Computed properties of Ta2W4Ga7B (C2)

Ta2W4Ga7B was built from TaW2B4 (Immm; itself a constructed crystal) by replacing 87.5% of the B by Ga in an ordered pattern.

Structure relaxed by r2SCAN in the program VASP. Relaxed separately: PBEsol (VASP) and the machine-learned potential PET-OMAD-S.

Computing times, on virtual CPUs of a shared Intel Xeon server
Method | k-points | One run
r2SCAN (VASP) | 7×7×7 | 4.7 min on 16 CPUs
PBEsol (VASP) | 7×7×7 | 3.1 min on 12 CPUs
PET-OMAD-S | n/a | under 1 s on 1 CPU
One run is the wall time to compute the 14-atom cell from scratch, at fixed geometry with those k-points, plus any analysis of its bands, orbitals and charges, which differs between methods.

The cell's proportions changed by 68% as it relaxed. A machine-learned potential finds that this structure, once disturbed, distorts and gains at least 106 meV per atom. The density of states is a broadened average over interpolated bands, and can be 20% or more from the value at the Fermi level itself.

Property | r2SCAN | PBEsol | PET-OMAD-S
Formation energy (eV/atom) | 0.261 | 0.213 | 0.237
Volume per atom (Å³) | 14.94 | 14.73 | 14.68
Density of states within 0.4 eV of E_F (states/eV per atom) | 0.44 | 0.48 | n/a

It has no band gap in r2SCAN.

At 0 K, PET-OMAD-S finds it unstable, with imaginary vibration at the zone centre (down to 155i cm⁻¹). In r2SCAN it is unstable against its elements.

data_Ta2W4Ga7B
_symmetry_space_group_name_H-M 'C2'
_symmetry_Int_Tables_number 5
_cell_length_a 5.181
_cell_length_b 17.487
_cell_length_c 5.179
_cell_angle_alpha 90
_cell_angle_beta 116.92
_cell_angle_gamma 90
loop_
_atom_site_label
_atom_site_fract_x
_atom_site_fract_y
_atom_site_fract_z
Ga1 0 0.071 0.5
B1 0 0.5822 0
Ga2 0 0.444 0
Ga3 0 0.9271 0.5
Ga4 0.2611 0.1381 0.2379
Ga5 0.2568 0.8567 0.2427
Ta1 0 0.0013 0
Ta2 0 0.5014 0.5
W1 0.2502 0.2846 0.2501
W2 0.2495 0.2071 0.7488